Relaxed structures from a DFT study of the Si vacancy at the C core of the basal 30° Shockley partial in SiC (P63mc)

They can include metastable forms and reference structures, such as a clean host or a free molecule. Learned potentials proposed many of the starting structures, and made any amorphous part.

The defect in the dipole's cell (C448Si447, charge -2), relaxed in r2SCAN:
895
Lattice="19.1785 -20.1684 -0.681 18.2296 20.1684 0.7312 0 0 12.3107" pbc="T T T"
C 15.405 -0.341 0.028
Si 20.812 -2.2 0.132
C 17.266 -17.958 0.193
Si 20.84 -17.336 0.197
C 20.885 -15.444 0.25
C 20.895 -5.353 0.243
Si 19.099 -4.726 0.231
C 19.051 -2.834 0.158
C 24.433 -2.802 0.185
Si 15.459 -2.215 0.183
Si 26.207 -2.139 0.196
C 15.549 -15.434 0.287
Si 19.112 -14.809 0.261
C 19.138 -12.913 0.292
C 24.497 -12.927 0.313
Si 15.581 -12.28 0.326
Si 20.923 -12.29 0.292
C 15.588 -10.396 0.327
C 20.929 -10.398 0.303
Si 17.362 -9.761 0.304
Si 22.711 -9.764 0.323
C 17.352 -7.868 0.287
C 22.704 -7.862 0.317
Si 15.568 -7.232 0.304
Si 20.915 -7.243 0.285
C 15.541 -5.347 0.278
Si 13.748 -4.672 0.336
Si 24.472 -4.699 0.278
C 13.689 -2.774 0.316
C 10.54 -0.31 0.319
C 13.803 -12.899 0.366
C 10.257 -10.382 0.43
C 26.286 -10.41 0.382
Si 12.035 -9.755 0.379
Si 28.07 -9.78 0.447
C 12.034 -7.874 0.363
Si 10.258 -7.25 0.42
Si 26.284 -7.217 0.39
C 10.264 -5.381 0.427
C 26.281 -5.303 0.358
Si 10.342 -2.2 0.41
C 28.066 -7.864 0.474
Si 8.512 -4.733 0.51
Si 29.895 -4.705 0.542
C 31.672 -5.358 0.595
C 8.545 -2.84 0.567
C 29.939 -2.806 0.603
C 3.234 -2.84 0.671
Si 5.026 -2.213 0.658
Si 31.753 -2.196 0.69
Si 8.783 0.291 0.731
C 5.112 -0.321 0.753
C 31.878 -0.3 0.837
Si 3.352 0.31 0.779
Si 35.421 0.319 0.84
Si 30.141 0.343 0.91
C 3.429 2.201 0.875
Si 7.049 2.792 0.941
C 8.831 2.155 0.997
C 30.2 2.242 1.025
Si 33.738 2.846 0.962
C 7.082 4.689 0.996
Si 5.301 5.336 0.965
Si 7.111 7.849 1.038
Si 28.478 2.974 1.142
Si 10.693 5.252 1.109
Si 32.015 5.379 1.07
C 10.686 7.184 1.116
C 12.472 4.585 1.215
C 28.488 4.829 1.163
Si 26.708 5.425 1.239
C 26.707 7.302 1.232
Si 12.466 7.824 1.194
Si 28.487 7.915 1.174
C 12.461 9.734 1.209
Si 24.928 10.411 1.229
C 24.932 12.291 1.227
Si 12.471 12.912 1.245
C 24.997 2.253 1.313
Si 12.484 2.617 1.29
C 17.861 4.716 1.348
C 23.181 4.753 1.319
Si 16.064 5.321 1.313
Si 21.4 5.371 1.337
C 16.048 7.225 1.273
C 21.383 7.264 1.305
Si 17.821 7.863 1.297
Si 23.152 7.9 1.282
C 17.814 9.755 1.288
C 23.15 9.779 1.266
Si 14.244 10.372 1.255
Si 19.593 10.394 1.29
C 14.251 12.278 1.279
C 19.602 12.289 1.3
Si 17.826 12.908 1.308
Si 23.164 12.919 1.272
C 17.852 14.799 1.341
C 23.183 14.801 1.306
Si 16.082 15.432 1.339
Si 21.42 15.436 1.341
Si 25.071 0.352 1.435
C 14.306 2.087 1.397
C 19.702 2.212 1.421
Si 17.906 2.824 1.416
Si 23.22 2.864 1.368
C 16.132 17.329 1.402
Si 17.925 17.961 1.42
C 23.343 -0.299 1.523
Si 19.797 0.316 1.527
C 18 19.857 1.5
C 18.053 -0.326 1.562
Si 14.435 0.13 1.563
C 19.929 -17.96 1.721
Si 18.166 -17.33 1.74
C 16.385 -2.84 1.73
C 21.731 -2.824 1.694
Si 18.138 -2.211 1.682
Si 23.499 -2.183 1.688
C 18.212 -15.439 1.794
Si 16.444 -14.803 1.824
Si 21.791 -14.816 1.799
C 21.815 -12.916 1.829
Si 18.248 -12.286 1.835
C 18.256 -10.398 1.84
Si 20.035 -9.765 1.839
C 20.027 -7.87 1.825
Si 18.241 -7.245 1.818
C 18.221 -5.361 1.782
C 23.582 -5.336 1.819
Si 16.431 -4.725 1.795
Si 21.78 -4.718 1.775
C 27.207 -2.724 1.816
C 16.467 -12.91 1.855
Si 12.921 -12.265 1.915
Si 23.604 -12.296 1.85
C 12.926 -10.39 1.909
C 23.607 -10.398 1.868
Si 14.699 -9.758 1.87
Si 25.392 -9.766 1.911
C 14.693 -7.871 1.852
C 25.387 -7.852 1.918
Si 12.914 -7.24 1.89
Si 23.596 -7.233 1.86
C 12.9 -5.364 1.88
Si 27.191 -4.659 1.903
Si 9.366 -9.758 1.976
C 9.366 -7.884 1.963
Si 7.596 -7.254 2.023
Si 28.965 -7.233 2.031
C 7.608 -5.38 2.047
C 28.975 -5.324 2.049
Si 11.136 -4.713 1.953
C 11.11 -2.817 1.991
Si 12.822 -1.918 1.957
Si 5.851 -4.736 2.113
Si 7.688 -2.232 2.143
Si 29.051 -2.163 2.144
Si 32.581 -4.73 2.158
C 5.889 -2.846 2.176
C 32.631 -2.83 2.228
Si 2.358 -2.208 2.219
Si 34.431 -2.205 2.267
C 2.429 -0.313 2.294
C 7.829 -0.344 2.259
Si 0.674 0.316 2.317
Si 6.041 0.291 2.303
Si 27.634 0.55 2.347
C 34.517 -0.309 2.366
Si 32.761 0.328 2.403
Si 4.345 2.818 2.434
C 29.273 -0.295 2.455
C 6.12 2.182 2.45
C 32.842 2.219 2.496
C 4.389 4.714 2.488
Si 9.785 2.685 2.611
Si 31.09 2.863 2.566
C 9.793 4.62 2.624
C 31.122 4.752 2.615
Si 8.003 5.292 2.559
C 8.006 7.211 2.582
Si 9.793 7.828 2.646
C 27.618 2.369 2.704
Si 29.368 5.424 2.694
C 13.365 7.186 2.74
C 29.375 7.3 2.704
C 9.786 9.741 2.674
Si 11.568 10.375 2.738
C 11.602 1.995 2.838
Si 25.849 2.919 2.823
C 15.176 4.668 2.841
C 25.826 4.793 2.796
Si 13.372 5.259 2.762
Si 24.051 5.399 2.842
C 18.719 7.248 2.842
C 24.042 7.284 2.819
Si 15.142 7.837 2.796
Si 20.49 7.881 2.841
Si 25.817 7.911 2.777
C 15.138 9.739 2.799
C 20.484 9.768 2.827
C 25.816 9.784 2.76
Si 16.92 10.38 2.824
Si 22.262 10.406 2.809
C 11.568 12.289 2.768
C 16.929 12.281 2.84
C 22.269 12.294 2.813
Si 15.151 12.904 2.828
Si 20.497 12.915 2.84
C 22.355 2.229 2.926
Si 15.211 2.759 2.917
Si 20.571 2.843 2.945
C 20.525 4.733 2.887
Si 18.738 5.351 2.879
C 15.177 14.8 2.861
C 20.519 14.802 2.872
Si 18.753 15.433 2.889
C 18.799 17.328 2.948
C 26.054 -0.248 2.989
Si 22.443 0.333 3.042
C 17.032 2.192 2.961
C 15.434 -0.353 3.147
C 20.701 -0.313 3.086
Si 17.151 0.301 3.084
C 19.051 -2.835 3.237
Si 20.811 -2.2 3.211
C 17.266 -17.957 3.269
Si 20.834 -17.334 3.273
C 20.882 -15.442 3.327
Si 19.11 -14.808 3.338
C 20.896 -5.354 3.322
Si 19.101 -4.727 3.309
C 24.448 -2.789 3.261
Si 15.499 -2.225 3.278
Si 26.235 -2.12 3.28
Si 11.677 0.017 3.297
C 15.549 -15.433 3.363
C 13.803 -12.9 3.443
C 19.136 -12.912 3.369
C 24.496 -12.925 3.391
Si 15.582 -12.282 3.402
Si 20.922 -12.289 3.369
C 15.59 -10.4 3.402
C 20.929 -10.398 3.38
Si 17.365 -9.765 3.381
Si 22.711 -9.765 3.401
C 12.035 -7.884 3.438
C 17.36 -7.875 3.363
C 22.704 -7.864 3.395
Si 15.578 -7.246 3.38
Si 20.915 -7.244 3.362
C 15.561 -5.365 3.353
C 26.283 -5.303 3.434
Si 13.777 -4.719 3.388
Si 24.478 -4.692 3.355
C 13.757 -2.835 3.371
C 10.256 -10.383 3.506
C 26.286 -10.409 3.459
Si 12.036 -9.761 3.455
Si 28.07 -9.779 3.523
Si 10.256 -7.268 3.489
Si 26.285 -7.217 3.467
C 10.253 -5.405 3.496
C 28.066 -7.863 3.55
Si 8.484 -4.775 3.595
Si 29.894 -4.706 3.625
Si 10.238 -2.298 3.627
C 31.672 -5.359 3.673
C 8.474 -2.913 3.67
C 3.223 -2.843 3.744
C 29.935 -2.808 3.693
Si 5.01 -2.216 3.731
Si 31.748 -2.191 3.775
C 5.08 -0.322 3.809
Si 3.331 0.311 3.843
C 31.859 -0.296 3.934
Si 8.58 0.255 3.919
Si 35.422 0.319 3.915
Si 30.101 0.351 4.006
C 3.421 2.203 3.951
Si 7.035 2.797 4.029
Si 33.737 2.847 4.039
Si 5.298 5.339 4.043
C 8.806 2.136 4.092
C 30.203 2.24 4.109
C 7.076 4.693 4.076
Si 32.015 5.379 4.147
Si 7.111 7.851 4.115
Si 28.473 2.93 4.228
C 28.484 4.805 4.244
Si 10.695 5.266 4.187
C 10.686 7.192 4.194
C 10.164 -0.526 4.321
C 12.488 4.634 4.298
Si 26.71 5.419 4.317
C 16.045 7.223 4.345
C 26.708 7.298 4.309
Si 12.468 7.824 4.266
Si 28.485 7.915 4.25
C 12.463 9.734 4.283
C 23.149 9.779 4.342
Si 14.245 10.373 4.332
Si 24.928 10.41 4.305
C 24.932 12.291 4.301
Si 12.472 12.912 4.322
Si 23.162 12.916 4.347
C 24.997 2.262 4.388
Si 12.518 2.71 4.369
Si 23.22 2.865 4.443
C 17.859 4.715 4.423
C 23.18 4.754 4.396
Si 16.061 5.318 4.381
Si 21.399 5.371 4.414
C 21.382 7.263 4.382
Si 17.82 7.862 4.372
Si 23.152 7.9 4.359
C 17.814 9.755 4.365
Si 19.593 10.394 4.367
C 14.252 12.279 4.356
C 19.602 12.288 4.377
Si 17.827 12.908 4.385
C 17.852 14.799 4.417
C 23.178 14.797 4.378
Si 16.082 15.432 4.416
Si 21.416 15.434 4.416
Si 25.11 0.369 4.496
C 14.351 2.16 4.477
C 19.703 2.212 4.499
Si 17.906 2.824 4.491
C 16.132 17.329 4.477
Si 17.924 17.961 4.496
C 23.362 -0.289 4.585
Si 19.8 0.316 4.611
C 17.999 19.857 4.573
C 18.061 -0.325 4.652
Si 14.522 0.269 4.65
C 19.925 -17.959 4.799
Si 18.164 -17.329 4.818
C 16.404 -2.851 4.823
C 21.733 -2.821 4.77
Si 18.149 -2.21 4.767
Si 23.503 -2.175 4.761
C 12.839 -0.392 4.777
C 18.21 -15.439 4.872
Si 16.442 -14.803 4.903
Si 21.786 -14.812 4.877
C 16.466 -12.91 4.934
C 21.812 -12.913 4.907
Si 18.248 -12.287 4.913
Si 23.603 -12.297 4.928
C 18.257 -10.4 4.918
C 23.607 -10.397 4.946
Si 14.705 -9.769 4.947
Si 20.036 -9.767 4.917
C 14.706 -7.889 4.929
C 20.03 -7.872 4.903
Si 18.245 -7.25 4.897
Si 23.596 -7.232 4.936
C 18.227 -5.366 4.862
C 23.582 -5.336 4.894
Si 16.439 -4.736 4.877
Si 21.781 -4.717 4.853
C 27.198 -2.734 4.897
Si 12.883 -2.267 4.918
Si 12.921 -12.267 4.992
C 12.927 -10.392 4.987
Si 25.393 -9.765 4.989
C 9.365 -7.89 5.041
C 25.387 -7.851 4.995
Si 12.931 -7.272 4.965
C 12.933 -5.411 4.952
Si 11.155 -4.827 5.027
Si 27.188 -4.662 4.981
C 11.172 -3.007 5.044
Si 9.365 -9.763 5.054
Si 7.592 -7.268 5.106
Si 28.965 -7.235 5.108
C 7.593 -5.401 5.135
C 28.973 -5.328 5.128
Si 5.834 -4.749 5.192
Si 32.583 -4.731 5.235
Si 7.61 -2.241 5.226
Si 29.022 -2.151 5.223
C 5.842 -2.866 5.258
C 32.637 -2.833 5.303
Si 2.352 -2.209 5.297
Si 34.435 -2.205 5.344
C 7.599 -0.356 5.364
C 2.42 -0.313 5.37
C 34.527 -0.309 5.442
Si 0.668 0.317 5.394
Si 5.922 0.3 5.398
C 29.161 -0.264 5.516
Si 32.774 0.329 5.472
C 6.09 2.189 5.53
Si 4.329 2.829 5.513
C 32.846 2.22 5.574
Si 31.095 2.865 5.64
C 4.381 4.721 5.566
Si 8 5.299 5.636
Si 9.79 2.715 5.688
C 9.789 4.641 5.699
C 31.124 4.753 5.692
C 8.004 7.216 5.66
Si 9.791 7.835 5.723
C 27.59 2.373 5.778
Si 13.382 5.295 5.846
Si 29.369 5.425 5.763
C 13.368 7.208 5.819
C 29.375 7.301 5.778
C 9.785 9.746 5.751
C 25.814 9.783 5.837
Si 11.569 10.376 5.815
C 11.569 12.289 5.845
C 11.627 2.136 5.924
Si 25.835 2.93 5.898
C 15.183 4.696 5.927
C 25.82 4.799 5.876
Si 24.048 5.402 5.92
C 18.717 7.248 5.919
C 24.04 7.286 5.896
Si 15.146 7.844 5.873
Si 20.489 7.881 5.919
Si 25.815 7.91 5.853
C 15.141 9.744 5.876
C 20.484 9.768 5.905
Si 16.922 10.383 5.902
Si 22.262 10.405 5.887
C 16.931 12.282 5.918
C 22.269 12.292 5.89
Si 15.152 12.905 5.905
Si 20.497 12.914 5.917
C 15.179 14.799 5.939
C 20.518 14.8 5.95
C 10.224 -0.532 5.986
C 25.948 -0.285 6.045
C 17.036 2.199 6.044
C 22.358 2.229 6.004
Si 15.227 2.802 6.006
Si 20.572 2.843 6.024
C 20.524 4.733 5.964
Si 18.737 5.351 5.956
Si 18.751 15.433 5.967
C 18.794 17.328 6.025
Si 22.454 0.334 6.114
Si 27.589 0.554 6.141
C 15.418 -0.338 6.227
C 20.708 -0.312 6.168
Si 11.863 0.247 6.205
Si 17.15 0.303 6.173
C 17.266 -17.958 6.349
C 19.055 -2.833 6.322
C 24.432 -2.802 6.34
Si 20.815 -2.2 6.291
Si 20.828 -17.331 6.352
C 15.548 -15.433 6.442
C 20.879 -15.439 6.405
Si 19.108 -14.807 6.416
C 19.135 -12.911 6.448
Si 20.921 -12.289 6.448
C 17.364 -7.879 6.442
Si 20.916 -7.244 6.44
C 15.57 -5.378 6.434
C 20.897 -5.354 6.4
Si 19.102 -4.727 6.389
Si 24.472 -4.698 6.433
Si 15.5 -2.222 6.353
Si 26.207 -2.139 6.351
C 13.802 -12.901 6.522
C 24.497 -12.928 6.468
Si 15.581 -12.284 6.482
C 15.591 -10.402 6.483
C 20.929 -10.397 6.459
C 26.286 -10.407 6.537
Si 12.037 -9.765 6.535
Si 17.367 -9.769 6.46
Si 22.712 -9.764 6.479
C 12.037 -7.888 6.519
C 22.705 -7.862 6.473
Si 15.583 -7.256 6.459
Si 26.284 -7.217 6.546
C 26.28 -5.303 6.513
Si 13.788 -4.756 6.478
C 13.766 -2.877 6.454
Si 10.263 -2.329 6.536
C 10.256 -10.386 6.585
Si 28.07 -9.777 6.601
C 28.066 -7.862 6.629
Si 10.253 -7.283 6.575
C 10.249 -5.427 6.579
Si 8.484 -4.777 6.665
Si 29.895 -4.705 6.697
C 8.485 -2.906 6.717
C 31.673 -5.358 6.75
C 3.209 -2.847 6.826
C 29.94 -2.806 6.758
Si 4.988 -2.217 6.815
Si 31.754 -2.196 6.845
C 5.023 -0.325 6.908
Si 8.675 0.21 6.857
Si 3.301 0.314 6.934
C 31.879 -0.3 6.993
Si 35.421 0.319 6.996
C 3.41 2.207 7.03
Si 30.142 0.343 7.066
Si 7.046 2.775 7.097
Si 33.737 2.846 7.118
Si 5.3 5.334 7.12
C 8.834 2.107 7.153
C 30.201 2.242 7.181
C 7.082 4.682 7.15
Si 32.014 5.378 7.226
Si 7.109 7.854 7.193
Si 28.478 2.974 7.297
C 28.488 4.829 7.318
Si 10.692 5.285 7.266
C 10.686 7.205 7.271
Si 12.469 7.833 7.347
Si 28.486 7.912 7.329
C 12.494 4.682 7.385
Si 26.707 5.424 7.395
C 16.047 7.234 7.426
C 26.706 7.301 7.387
Si 23.151 7.899 7.438
C 12.464 9.74 7.363
C 17.816 9.758 7.443
C 23.148 9.778 7.421
Si 14.247 10.375 7.41
Si 19.595 10.395 7.446
Si 24.926 10.405 7.385
C 14.253 12.28 7.434
C 24.929 12.283 7.383
Si 12.472 12.912 7.4
Si 23.161 12.912 7.428
C 24.997 2.253 7.469
Si 12.522 2.784 7.46
Si 23.219 2.865 7.524
C 17.859 4.719 7.504
C 23.179 4.753 7.474
Si 16.066 5.334 7.466
Si 21.398 5.37 7.492
C 21.381 7.263 7.46
Si 17.822 7.866 7.451
C 19.603 12.289 7.456
Si 17.828 12.909 7.463
C 17.853 14.8 7.496
C 23.172 14.791 7.461
Si 16.082 15.432 7.494
Si 21.411 15.431 7.496
Si 25.072 0.352 7.591
C 14.344 2.186 7.553
C 19.702 2.213 7.578
Si 17.908 2.827 7.573
C 16.132 17.329 7.557
Si 17.924 17.961 7.577
C 18.045 -0.321 7.738
C 23.345 -0.298 7.68
Si 14.473 0.29 7.727
Si 19.795 0.317 7.692
C 18.001 19.857 7.657
Si 18.142 -2.208 7.849
Si 23.5 -2.183 7.844
C 12.743 -0.355 7.803
C 19.926 -17.959 7.879
Si 18.165 -17.329 7.897
C 18.223 -5.362 7.941
Si 21.78 -4.718 7.932
C 16.389 -2.839 7.904
C 21.732 -2.824 7.852
C 18.21 -15.439 7.951
Si 16.443 -14.803 7.981
Si 21.788 -14.814 7.953
C 16.467 -12.91 8.013
C 21.813 -12.914 7.984
Si 18.248 -12.286 7.993
Si 23.604 -12.297 8.006
C 18.256 -10.399 7.999
C 23.607 -10.398 8.024
Si 14.702 -9.766 8.026
Si 20.035 -9.766 7.995
C 14.7 -7.883 8.007
C 20.028 -7.871 7.982
Si 12.922 -7.261 8.048
Si 18.243 -7.248 7.975
Si 23.596 -7.232 8.016
C 12.916 -5.391 8.037
C 23.582 -5.336 7.975
Si 16.434 -4.729 7.959
C 27.207 -2.724 7.971
Si 12.84 -2.234 7.965
Si 12.921 -12.267 8.072
C 12.926 -10.392 8.067
Si 9.364 -9.764 8.135
Si 25.392 -9.765 8.067
C 9.364 -7.892 8.126
C 25.387 -7.851 8.074
Si 11.138 -4.781 8.091
Si 27.191 -4.659 8.058
C 11.123 -2.924 8.073
Si 7.592 -7.266 8.184
Si 28.966 -7.233 8.186
C 7.596 -5.397 8.21
C 28.976 -5.324 8.205
Si 5.839 -4.744 8.267
Si 32.581 -4.729 8.314
C 5.858 -2.86 8.325
Si 7.64 -2.236 8.287
Si 29.051 -2.163 8.299
C 32.632 -2.83 8.383
Si 2.353 -2.209 8.381
Si 34.432 -2.205 8.424
C 7.675 -0.357 8.37
Si 5.964 0.292 8.439
C 2.419 -0.313 8.466
C 34.519 -0.309 8.524
Si 0.669 0.317 8.481
Si 27.635 0.55 8.502
C 29.273 -0.295 8.61
Si 32.762 0.328 8.559
C 6.099 2.183 8.6
Si 4.335 2.824 8.586
C 4.384 4.718 8.643
C 32.843 2.219 8.652
Si 31.091 2.863 8.722
Si 7.999 5.301 8.709
C 8.003 7.218 8.736
Si 9.783 2.716 8.751
C 9.785 4.646 8.769
C 31.122 4.752 8.771
Si 29.368 5.423 8.85
Si 9.79 7.838 8.801
C 9.785 9.748 8.83
C 27.619 2.369 8.86
Si 13.383 5.308 8.937
C 13.369 7.216 8.905
C 29.374 7.299 8.86
Si 25.816 7.91 8.933
C 25.814 9.782 8.917
Si 11.569 10.378 8.894
C 11.569 12.29 8.923
C 11.615 2.165 8.979
Si 25.85 2.919 8.979
C 15.183 4.704 9.008
C 20.523 4.734 9.043
C 25.826 4.793 8.952
Si 18.737 5.353 9.037
Si 24.051 5.399 8.997
C 18.717 7.25 8.998
C 24.041 7.284 8.974
Si 15.148 7.849 8.956
Si 20.489 7.882 8.997
C 15.141 9.747 8.956
C 20.484 9.768 8.983
Si 16.922 10.384 8.98
Si 22.262 10.405 8.966
C 16.931 12.284 8.996
C 22.269 12.292 8.972
Si 15.152 12.906 8.983
Si 20.497 12.914 8.997
C 15.178 14.801 9.017
C 20.518 14.8 9.032
Si 18.752 15.433 9.047
C 26.055 -0.248 9.145
C 17.029 2.203 9.123
C 22.354 2.229 9.082
Si 15.225 2.812 9.089
Si 20.57 2.845 9.103
C 18.795 17.327 9.107
C 20.702 -0.313 9.244
Si 22.444 0.334 9.198
C 15.35 -0.32 9.313
Si 11.754 0.276 9.263
Si 17.116 0.308 9.258
C 17.266 -17.958 9.427
Si 20.837 -17.335 9.43
C 19.051 -2.834 9.398
C 24.45 -2.789 9.417
Si 15.469 -2.204 9.432
Si 20.811 -2.2 9.369
Si 26.236 -2.12 9.435
C 10.185 -0.488 9.382
C 15.549 -15.433 9.52
C 20.883 -15.443 9.483
Si 19.111 -14.809 9.494
C 19.137 -12.912 9.526
C 24.496 -12.926 9.546
Si 20.922 -12.29 9.526
C 20.929 -10.398 9.537
Si 17.364 -9.764 9.538
C 17.357 -7.872 9.52
Si 15.574 -7.244 9.537
Si 20.915 -7.243 9.519
C 15.552 -5.361 9.51
C 20.895 -5.354 9.479
Si 19.099 -4.726 9.468
Si 24.478 -4.692 9.511
C 13.717 -2.812 9.532
C 13.803 -12.9 9.6
Si 15.581 -12.281 9.56
C 15.589 -10.398 9.562
C 26.286 -10.408 9.615
Si 12.036 -9.759 9.614
Si 22.711 -9.765 9.557
C 12.035 -7.879 9.599
C 22.704 -7.863 9.551
Si 26.285 -7.217 9.623
C 26.283 -5.303 9.589
Si 13.766 -4.716 9.565
Si 10.235 -2.253 9.606
C 10.256 -10.382 9.665
Si 28.07 -9.778 9.68
C 28.067 -7.862 9.707
Si 10.255 -7.263 9.65
C 10.253 -5.399 9.651
Si 8.486 -4.762 9.74
C 31.672 -5.358 9.829
Si 29.893 -4.707 9.78
C 8.482 -2.9 9.791
C 29.935 -2.808 9.849
C 3.228 -2.842 9.905
Si 5.018 -2.216 9.892
Si 31.748 -2.191 9.93
Si 8.665 0.239 9.915
C 5.095 -0.323 9.99
Si 3.342 0.31 10.015
C 31.859 -0.296 10.089
Si 35.423 0.319 10.075
C 3.425 2.202 10.109
Si 30.101 0.351 10.161
C 8.814 2.131 10.216
Si 7.042 2.787 10.166
Si 33.738 2.846 10.195
C 7.078 4.689 10.225
Si 5.299 5.336 10.196
C 30.203 2.24 10.265
Si 10.689 5.281 10.339
Si 32.016 5.379 10.303
C 10.685 7.202 10.348
Si 7.109 7.852 10.27
Si 28.473 2.93 10.384
C 28.484 4.805 10.4
Si 12.468 7.831 10.43
Si 28.485 7.916 10.408
C 12.463 9.739 10.443
C 24.997 2.262 10.543
Si 12.509 2.762 10.523
C 12.485 4.666 10.467
Si 26.71 5.419 10.473
C 16.046 7.23 10.508
C 21.382 7.264 10.538
C 26.708 7.299 10.465
Si 17.821 7.865 10.531
Si 23.152 7.9 10.515
C 17.815 9.757 10.521
C 23.15 9.779 10.499
Si 14.246 10.375 10.489
Si 19.594 10.395 10.524
Si 24.928 10.41 10.464
C 14.252 12.28 10.512
C 19.603 12.289 10.535
C 24.933 12.291 10.464
Si 12.472 12.912 10.478
Si 17.827 12.909 10.542
Si 23.163 12.917 10.508
C 23.181 14.798 10.541
C 14.336 2.199 10.631
Si 23.221 2.866 10.599
C 17.858 4.719 10.583
C 23.18 4.754 10.551
Si 16.063 5.328 10.552
Si 21.4 5.371 10.57
C 17.853 14.8 10.575
Si 16.082 15.432 10.573
Si 21.418 15.435 10.575
C 16.132 17.329 10.635
C 23.364 -0.29 10.74
Si 25.111 0.369 10.651
C 19.7 2.213 10.656
Si 17.903 2.827 10.654
Si 17.925 17.961 10.655
C 18.001 19.857 10.737
C 18.047 -0.322 10.8
Si 14.41 0.317 10.846
Si 19.793 0.317 10.762
C 21.735 -2.821 10.925
Si 18.134 -2.208 10.92
Si 23.504 -2.175 10.916
C 19.931 -17.961 10.956
Si 18.167 -17.331 10.974
C 18.212 -15.44 11.028
Si 21.791 -14.816 11.032
C 18.217 -5.361 11.017
C 23.583 -5.337 11.049
Si 16.425 -4.725 11.033
Si 21.782 -4.717 11.008
C 16.379 -2.842 10.968
C 12.601 -0.237 11.005
Si 16.444 -14.803 11.059
C 16.467 -12.91 11.09
C 21.815 -12.916 11.062
Si 12.921 -12.264 11.149
Si 18.248 -12.285 11.07
Si 23.604 -12.297 11.084
C 12.926 -10.388 11.144
C 18.255 -10.397 11.076
C 23.607 -10.398 11.102
Si 14.7 -9.759 11.104
Si 20.034 -9.765 11.073
Si 25.393 -9.766 11.145
C 14.695 -7.873 11.085
C 20.026 -7.87 11.059
Si 12.919 -7.242 11.127
Si 18.239 -7.245 11.053
Si 23.596 -7.232 11.092
C 12.907 -5.367 11.118
Si 27.188 -4.663 11.137
C 27.198 -2.734 11.052
Si 12.798 -2.166 11.086
Si 9.367 -9.755 11.213
C 9.368 -7.878 11.203
C 25.387 -7.851 11.152
Si 11.132 -4.751 11.174
C 11.103 -2.897 11.156
Si 7.597 -7.253 11.265
Si 28.965 -7.235 11.265
C 7.609 -5.38 11.295
C 28.973 -5.328 11.284
Si 5.851 -4.736 11.348
Si 32.583 -4.731 11.391
C 5.884 -2.849 11.412
Si 7.675 -2.223 11.367
Si 29.022 -2.151 11.378
C 32.636 -2.833 11.459
Si 2.363 -2.208 11.457
Si 34.434 -2.205 11.5
C 2.438 -0.313 11.539
C 7.784 -0.341 11.494
Si 6.032 0.293 11.541
C 34.525 -0.309 11.598
Si 0.678 0.316 11.556
Si 32.773 0.329 11.628
C 29.161 -0.264 11.671
C 6.117 2.185 11.681
C 32.846 2.22 11.729
Si 4.346 2.82 11.665
C 4.388 4.715 11.721
Si 9.768 2.712 11.805
Si 31.094 2.865 11.796
C 9.789 4.634 11.844
C 31.124 4.753 11.847
Si 7.999 5.297 11.786
C 8.004 7.214 11.814
C 27.59 2.373 11.933
Si 29.369 5.426 11.919
C 29.375 7.301 11.934
Si 9.791 7.83 11.881
C 9.785 9.743 11.909
C 11.56 0.407 11.977
C 11.571 1.989 11.996
C 25.82 4.8 12.031
Si 13.375 5.279 12.02
C 13.366 7.199 11.985
Si 15.144 7.842 12.036
Si 25.817 7.912 12.009
C 15.139 9.742 12.034
C 25.817 9.785 11.994
Si 11.568 10.376 11.973
Si 22.262 10.406 12.043
C 11.568 12.289 12.002
C 22.269 12.294 12.048
Si 25.835 2.93 12.053
C 15.177 4.684 12.094
C 20.526 4.733 12.12
Si 18.739 5.352 12.114
Si 24.048 5.403 12.075
C 18.719 7.249 12.076
C 24.041 7.287 12.052
Si 20.49 7.882 12.075
C 20.485 9.768 12.061
Si 16.921 10.382 12.058
C 16.93 12.282 12.074
Si 15.152 12.905 12.061
Si 20.498 12.916 12.075
C 15.178 14.799 12.095
C 20.521 14.802 12.108
Si 18.754 15.434 12.124
C 25.948 -0.286 12.201
C 17.026 2.198 12.202
C 22.358 2.229 12.159
Si 15.21 2.781 12.18
Si 20.572 2.843 12.179
C 18.801 17.329 12.184
C 20.707 -0.313 12.316
Si 17.13 0.304 12.319
Si 22.454 0.334 12.266
Si 27.589 0.554 12.296
